Relaxed structures: MoTe2 on HfS3

In the stack, the two sheets are strained by up to about 3% to share a cell.

The stack (Hf12Mo10S36Te20), relaxed in r2SCAN+rVV10:
78
Lattice="6.1897 0 0 -0.0528 17.6669 0 0 0 27.0765" pbc="T T F"
S 6.048 1.208 7.008
S 4.354 2.403 6.998
S 1.91 4.155 7.004
S 0.216 5.35 6.996
S 3.965 7.097 7.005
S 2.273 8.293 6.994
S 6.021 10.041 7.008
S 4.327 11.236 6.998
S 1.883 12.989 7.004
S 0.19 14.183 6.996
S 3.939 15.93 7.006
S 2.246 17.126 6.994
Hf 4.169 0.336 8.554
Hf 0.035 3.282 8.555
Hf 2.089 6.226 8.553
Hf 4.143 9.17 8.555
Hf 0.008 12.115 8.554
Hf 2.062 15.059 8.554
S 2.104 1.81 9.461
S 4.157 4.755 9.462
S 0.021 7.697 9.462
S 2.076 10.645 9.462
S 4.131 13.586 9.462
S -0.007 16.532 9.461
S 5.196 1.809 10.41
S 1.062 4.756 10.407
S 3.114 7.697 10.411
S 5.169 10.643 10.41
S 1.035 13.587 10.407
S 3.087 16.532 10.41
Hf 1.075 0.337 11.314
Hf 3.131 3.283 11.317
Hf 5.183 6.229 11.318
Hf 1.048 9.169 11.316
Hf 3.102 12.113 11.319
Hf 5.154 15.058 11.314
S 2.94 1.214 12.889
S 1.25 2.413 12.85
S 5.009 4.16 12.858
S 3.312 5.35 12.883
S 0.863 7.104 12.882
S 5.363 8.304 12.868
S 2.917 10.042 12.878
S 1.223 11.236 12.867
S 4.971 12.991 12.882
S 3.279 14.187 12.869
S 0.839 15.926 12.85
S 5.339 17.127 12.871
Te 4.437 0.174 16.497
Te 1.338 1.932 16.5
Te 4.422 3.699 16.495
Te 1.326 5.466 16.483
Te 4.415 7.232 16.483
Te 1.316 9.005 16.48
Te 4.41 10.773 16.482
Te 1.308 12.543 16.487
Te 4.401 14.31 16.493
Te 1.299 16.074 16.5
Mo 0.304 0.168 18.289
Mo 3.396 1.934 18.289
Mo 0.295 3.703 18.281
Mo 3.383 5.469 18.281
Mo 0.286 7.235 18.275
Mo 3.376 9.003 18.273
Mo 0.276 10.771 18.276
Mo 3.366 12.537 18.279
Mo 0.267 14.303 18.284
Mo 3.356 16.071 18.286
Te 4.438 0.17 20.079
Te 1.337 1.938 20.075
Te 4.428 3.706 20.074
Te 1.327 5.472 20.072
Te 4.418 7.238 20.068
Te 1.318 9.004 20.067
Te 4.407 10.769 20.068
Te 1.308 12.536 20.072
Te 4.397 14.303 20.074
Te 1.297 16.07 20.076
